Relaxed structures: ZrPdAs

In ZrPdAs, one Zr atom in 9 was replaced by Ti, Nb or Hf. All runs used one cell of 27 atoms, in which the atoms and the lattice relaxed.

ZrPdAs (P31m), relaxed in r2SCAN-L (VASP):
{"group": "P31m", "cell": {"a": 6.769, "c": 3.97}, "sites": [["As", "1a", 0, 0, 0.0006], ["As", "2b", "1/3", "2/3", 0.4995], ["Pd", "3c", 0, 0.7376, 0.5005], ["Zr", "3c", 0, 0.4042, 0.9996]]}

ZrPdAs (P31m), relaxed in HSE06 (our DFT code):
{"group": "P31m", "cell": {"a": 6.714, "c": 3.937}, "sites": [["As", "1a", 0, 0, 0.9994], ["As", "2b", "1/3", "2/3", 0.5004], ["Pd", "3c", 0, 0.2622, 0.4996], ["Zr", "3c", 0, 0.5947, 0.0004]]}

Ti substituting for Zr in ZrPdAs (P31m), 1 in 9, relaxed in r2SCAN (our DFT code):
27
Lattice="3.3573 -5.815 -3.9539 -6.7041 0.0057 -3.9535 3.3471 5.8088 -3.9535" pbc="T T T"
Pd -0.876 -1.524 -9.871
Pd 1.758 -0.003 -9.871
Pd -0.878 1.52 -9.865
Zr -2.021 -3.477 -7.903
Zr 1.365 -2.364 -7.895
Zr -2.716 -0.006 -7.899
As 0.007 -0.012 -7.9
Zr 4.022 0.011 -7.903
Zr 1.363 2.349 -7.899
Ti -2.013 3.486 -7.914
As -3.299 5.714 -7.903
Pd -0.891 1.543 -5.962
As -3.341 1.967 -5.962
As -0.033 3.877 -5.962
Pd 2.488 -4.309 -5.923
As 0.006 -3.874 -5.928
As -3.387 -1.947 -5.895
As 3.352 -1.942 -5.928
Pd -0.898 -1.528 -5.94
Pd -4.945 0.016 -5.938
Pd 1.772 0.014 -5.94
As 3.38 1.96 -5.895
Pd 2.459 4.291 -5.938
Zr 1.358 -2.352 -3.957
Zr -2.735 0.014 -3.962
As -0.005 0.009 -3.973
Zr 1.356 2.375 -3.962

Ti substituting for Zr in ZrPdAs (P31m), 1 in 9, relaxed in PBEsol (our DFT code):
27
Lattice="3.3247 -5.7586 -3.9238 -6.6384 0.006 -3.9233 3.314 5.7521 -3.9233" pbc="T T T"
Pd -0.855 -1.496 -9.804
Pd 1.723 -0.008 -9.804
Pd -0.86 1.49 -9.787
Ti -1.983 3.434 -7.854
Zr -1.985 -3.425 -7.843
Zr 1.357 -2.35 -7.835
Zr -2.701 -0.001 -7.839
As 0.007 -0.012 -7.84
Zr 3.959 0.006 -7.843
Zr 1.351 2.339 -7.839
As -3.279 5.679 -7.844
Pd 2.47 -4.278 -5.878
As 0.004 -3.838 -5.882
As -3.353 -1.928 -5.853
As 3.322 -1.923 -5.882
Pd -0.88 -1.498 -5.89
Pd -4.913 0.011 -5.888
Pd 1.737 0.013 -5.89
Pd -0.873 1.513 -5.917
As -3.308 1.946 -5.916
As 3.346 1.94 -5.853
As -0.031 3.838 -5.916
Pd 2.447 4.261 -5.888
Zr 1.352 -2.342 -3.928
Zr -2.717 0.013 -3.932
As -0.005 0.009 -3.94
Zr 1.348 2.36 -3.932

Ti substituting for Zr in ZrPdAs (P31m), 1 in 9, relaxed in r2SCAN-L (VASP):
27
Lattice="3.377 -5.8491 -3.9561 -6.747 0.0037 -3.9556 3.3703 5.8449 -3.9556" pbc="T T T"
Pd -0.883 -1.534 -9.876
Pd 1.77 -0.002 -9.876
Pd -0.881 1.526 -9.867
Zr -2.035 -3.499 -7.907
Zr 1.372 -2.377 -7.9
Zr -2.733 -0.01 -7.903
As 0.007 -0.012 -7.905
Zr 4.048 0.013 -7.907
Zr 1.376 2.362 -7.903
Ti -2.026 3.509 -7.918
As -3.321 5.753 -7.906
Pd -0.896 1.551 -5.97
As -3.363 1.977 -5.967
As -0.03 3.901 -5.967
Pd 2.504 -4.337 -5.924
As 0.006 -3.896 -5.932
As -3.409 -1.961 -5.896
As 3.371 -1.953 -5.932
Pd -0.904 -1.536 -5.943
Pd -4.978 0.014 -5.942
Pd 1.782 0.015 -5.943
As 3.403 1.972 -5.896
Pd 2.477 4.318 -5.942
Zr 1.366 -2.366 -3.959
Zr -2.749 0.016 -3.965
As -0.006 0.01 -3.976
Zr 1.361 2.388 -3.965

Ti substituting for Zr in ZrPdAs (P31m), 1 in 9, relaxed in HSE06 (our DFT code):
27
Lattice="3.3508 -5.8037 -3.9278 -6.6869 0.0086 -3.9281 3.336 5.7953 -3.9281" pbc="T T T"
Pd -0.871 -1.522 -9.775
Pd 1.754 -0.006 -9.775
Pd -0.888 1.537 -9.779
Zr -2.015 -3.482 -7.85
Zr -2.724 -0.011 -7.852
Zr 4.023 0.004 -7.85
Zr 1.371 2.354 -7.852
Ti -2.037 3.528 -7.856
Zr 1.375 -2.382 -7.842
As 0.007 -0.013 -7.847
As -3.292 5.701 -7.841
Pd 2.491 -4.315 -5.892
As 0.012 -3.871 -5.889
As -3.373 -1.939 -5.865
As 3.346 -1.946 -5.889
Pd -0.886 -1.521 -5.914
Pd -4.939 0.012 -5.915
Pd 1.76 0.007 -5.914
Pd -0.894 1.548 -5.934
As -3.339 1.958 -5.922
As 3.366 1.952 -5.865
As -0.026 3.871 -5.922
Pd 2.459 4.284 -5.915
As -0.008 0.014 -3.954
Zr 1.354 -2.346 -3.942
Zr -2.753 0.003 -3.937
Zr 1.374 2.386 -3.937

Nb substituting for Zr in ZrPdAs (P31m), 1 in 9, relaxed in r2SCAN (our DFT code):
27
Lattice="3.3607 -5.8209 -3.9739 -6.6816 0.0228 -3.9737 3.321 5.7979 -3.9737" pbc="T T T"
Pd -0.873 1.511 -9.967
Pd -0.857 -1.511 -9.921
Pd 1.737 -0.013 -9.921
Zr -2.004 -3.47 -7.95
Zr 4.007 0 -7.95
Nb -1.981 3.431 -7.958
As -3.304 5.723 -7.957
Zr 1.365 -2.364 -7.916
As 0.027 -0.048 -7.92
Zr -2.655 0.096 -7.949
Zr 1.244 2.347 -7.949
Pd 2.492 -4.316 -5.985
As -3.387 -1.93 -5.974
Pd -0.915 -1.533 -5.951
Pd -4.923 0.038 -5.982
Pd 1.785 0.026 -5.951
As -3.323 1.981 -5.957
As 3.365 1.968 -5.974
As -0.054 3.868 -5.957
Pd 2.429 4.282 -5.982
As 0.001 -3.876 -5.947
As 3.356 -1.939 -5.947
Pd -0.877 1.519 -5.916
Zr 1.36 -2.356 -3.997
Zr -2.757 -0.006 -3.968
As -0.002 0.003 -3.991
Zr 1.384 2.385 -3.968

Nb substituting for Zr in ZrPdAs (P31m), 1 in 9, relaxed in PBEsol (our DFT code):
27
Lattice="3.3268 -5.7621 -3.9414 -6.6238 0.0171 -3.9413 3.2971 5.745 -3.9413" pbc="T T T"
Pd -0.857 1.485 -9.867
Pd -0.845 -1.489 -9.842
Pd 1.712 -0.012 -9.842
Zr -1.974 -3.419 -7.882
Zr 1.356 -2.349 -7.858
Zr -2.663 0.048 -7.883
As 0.017 -0.029 -7.862
Zr 3.948 0 -7.882
Zr 1.29 2.331 -7.883
Nb -1.971 3.414 -7.893
As -3.28 5.681 -7.889
Pd 2.473 -4.284 -5.917
As 0.004 -3.839 -5.903
As -3.351 -1.92 -5.91
As 3.323 -1.924 -5.903
Pd -0.889 -1.502 -5.907
Pd -4.895 0.027 -5.927
Pd 1.745 0.019 -5.907
Pd -0.867 1.501 -5.899
As 3.339 1.942 -5.91
As -3.296 1.955 -5.921
As -0.045 3.832 -5.921
Pd 2.424 4.252 -5.927
Zr 1.348 -2.335 -3.958
As -0.006 0.011 -3.958
Zr -2.733 -0.001 -3.94
Zr 1.367 2.366 -3.94

Nb substituting for Zr in ZrPdAs (P31m), 1 in 9, relaxed in r2SCAN-L (VASP):
27
Lattice="3.3799 -5.8541 -3.979 -6.7231 0.0212 -3.9789 3.3432 5.8329 -3.9789" pbc="T T T"
Pd -0.876 1.517 -9.981
Pd -0.862 -1.519 -9.933
Pd 1.747 -0.013 -9.933
Zr -2.014 -3.494 -7.961
Zr 4.033 -0.003 -7.961
Zr -2.673 0.098 -7.96
Zr 1.252 2.364 -7.96
Nb -1.991 3.449 -7.968
As -3.324 5.758 -7.968
Zr 1.371 -2.374 -7.923
As 0.023 -0.041 -7.929
Pd 2.507 -4.343 -5.991
As 0.001 -3.899 -5.953
As 3.376 -1.95 -5.953
As -3.408 -1.942 -5.983
Pd -0.921 -1.54 -5.961
Pd -4.954 0.035 -5.991
Pd 1.794 0.027 -5.961
As -3.344 1.992 -5.964
As 3.386 1.98 -5.983
As -0.053 3.892 -5.964
Pd 2.447 4.308 -5.991
Pd -0.883 1.529 -5.923
Zr 1.368 -2.369 -4.004
Zr -2.772 -0.006 -3.973
As 0 0.001 -3.997
Zr 1.392 2.397 -3.973

Nb substituting for Zr in ZrPdAs (P31m), 1 in 9, relaxed in HSE06 (our DFT code):
27
Lattice="3.3588 -5.8176 -3.9503 -6.6541 0.0362 -3.9496 3.2957 5.7807 -3.9496" pbc="T T T"
Pd -0.838 -1.5 -9.852
Pd 1.718 -0.025 -9.852
Pd -0.873 1.512 -9.92
Zr -1.992 -3.464 -7.908
Zr 1.364 -2.362 -7.856
As 0.032 -0.056 -7.857
Zr 3.995 -0.007 -7.908
Zr -2.633 0.133 -7.899
Zr 1.201 2.347 -7.899
Nb -1.963 3.399 -7.905
As -3.299 5.714 -7.914
Pd -4.908 0.043 -5.964
Pd 2.416 4.272 -5.964
As 0.002 -3.873 -5.909
As -3.376 -1.921 -5.946
As 3.353 -1.938 -5.909
Pd -0.913 -1.529 -5.904
Pd 1.781 0.026 -5.904
As -3.314 1.989 -5.916
As 3.351 1.964 -5.946
As -0.066 3.864 -5.916
Pd -0.874 1.513 -5.838
Zr 1.368 -2.37 -3.989
As 0.004 -0.007 -3.972
Zr -2.778 -0.004 -3.943
Zr 1.392 2.404 -3.943
Pd -0.865 1.498 -2.034

Hf substituting for Zr in ZrPdAs (P31m), 1 in 9, relaxed in r2SCAN (our DFT code):
27
Lattice="3.3673 -5.8324 -3.9627 -6.7208 0.008 -3.9627 3.3534 5.8244 -3.9627" pbc="T T T"
Pd -0.868 -1.535 -9.923
Pd 1.763 -0.016 -9.923
Pd -0.893 1.546 -9.867
Zr -2.01 -3.467 -7.924
Zr 1.365 -2.365 -7.925
Zr -2.721 0 -7.922
As 0.008 -0.015 -7.93
Zr 4.007 0.007 -7.924
Zr 1.361 2.357 -7.922
Hf -2.009 3.479 -7.918
Pd 2.48 -4.295 -5.951
Pd -0.891 1.544 -5.983
As -0.003 -3.887 -5.947
As -3.361 -1.938 -5.929
As 3.368 -1.941 -5.947
Pd -0.881 -1.53 -5.947
Pd -4.961 -0.011 -5.931
Pd 1.766 -0.002 -5.947
As -3.37 1.944 -5.95
As 3.359 1.942 -5.929
As 0.002 3.89 -5.95
Pd 2.49 4.291 -5.931
As 3.361 -5.821 -3.96
Zr 1.366 -2.365 -3.965
Zr -2.707 0.009 -3.964
As 0.001 -0.002 -3.968
Zr 1.345 2.349 -3.964

Hf substituting for Zr in ZrPdAs (P31m), 1 in 9, relaxed in PBEsol (our DFT code):
27
Lattice="3.3322 -5.7716 -3.9346 -6.656 0.0048 -3.9346 3.3238 5.7667 -3.9346" pbc="T T T"
Pd -0.856 -1.503 -9.846
Pd 1.73 -0.011 -9.846
Pd -0.874 1.513 -9.806
Zr -1.98 -3.422 -7.868
Zr 1.358 -2.352 -7.869
Zr -2.708 -0.001 -7.866
As 0.007 -0.012 -7.872
Zr 3.953 0.004 -7.868
Zr 1.354 2.345 -7.866
Hf -1.981 3.43 -7.864
Pd 2.463 -4.266 -5.908
As -0.002 -3.848 -5.904
As -3.328 -1.92 -5.892
As 3.333 -1.922 -5.904
Pd -0.865 -1.501 -5.903
Pd -4.929 -0.008 -5.894
Pd 1.732 -0.002 -5.903
Pd -0.872 1.51 -5.93
As -3.335 1.923 -5.907
As 3.327 1.923 -5.892
As 0.002 3.85 -5.907
Pd 2.472 4.265 -5.894
As 3.327 -5.762 -3.932
Zr 1.358 -2.352 -3.936
Zr -2.7 0.006 -3.936
As 0.001 -0.001 -3.939
Zr 1.345 2.341 -3.936

Hf substituting for Zr in ZrPdAs (P31m), 1 in 9, relaxed in r2SCAN-L (VASP):
27
Lattice="3.3875 -5.8674 -3.9647 -6.7618 0.0075 -3.9644 3.3744 5.8597 -3.9644" pbc="T T T"
Pd -0.872 -1.545 -9.929
Pd 1.774 -0.018 -9.929
Pd -0.898 1.555 -9.863
Zr -2.025 -3.487 -7.928
Zr 1.374 -2.38 -7.929
Zr -2.738 -0.004 -7.924
As 0.01 -0.017 -7.934
Zr 4.032 0.01 -7.928
Zr 1.373 2.369 -7.924
Hf -2.023 3.504 -7.922
Pd 2.495 -4.322 -5.954
As -0.003 -3.91 -5.951
As 3.388 -1.952 -5.951
Pd -0.898 1.555 -5.993
As -3.392 1.954 -5.955
As 0.003 3.915 -5.955
As -3.382 -1.95 -5.929
Pd -0.886 -1.538 -5.95
Pd -4.995 -0.013 -5.932
Pd 1.775 -0.002 -5.95
As 3.38 1.954 -5.929
Pd 2.509 4.319 -5.932
As 3.38 -5.854 -3.96
Zr 1.374 -2.38 -3.967
Zr -2.72 0.011 -3.966
As 0.001 -0.002 -3.971
Zr 1.35 2.361 -3.966

Hf substituting for Zr in ZrPdAs (P31m), 1 in 9, relaxed in HSE06 (our DFT code):
27
Lattice="3.3593 -5.8185 -3.9353 -6.708 0.0062 -3.9354 3.3486 5.8124 -3.9354" pbc="T T T"
Pd -0.867 -1.532 -9.862
Pd 1.76 -0.015 -9.862
Pd -0.889 1.539 -9.776
Zr -2.012 -3.451 -7.872
Zr 1.365 -2.364 -7.874
Zr -2.736 -0.006 -7.868
As 0.011 -0.02 -7.881
Zr 3.994 0.017 -7.872
Zr 1.374 2.367 -7.868
Hf -2.002 3.467 -7.859
Pd -0.886 1.535 -5.961
Pd 2.471 -4.28 -5.914
As -0.004 -3.874 -5.912
As -3.353 -1.935 -5.888
As 3.357 -1.933 -5.912
Pd -0.88 -1.52 -5.913
Pd -4.955 -0.018 -5.874
Pd 1.756 0.002 -5.913
As -3.366 1.932 -5.903
As 3.352 1.936 -5.888
As 0.01 3.881 -5.903
Pd 2.493 4.282 -5.874
As 3.34 -5.785 -3.931
Zr 1.368 -2.369 -3.937
Zr -2.689 0.007 -3.933
As 0.006 -0.01 -3.937
Zr 1.339 2.332 -3.933
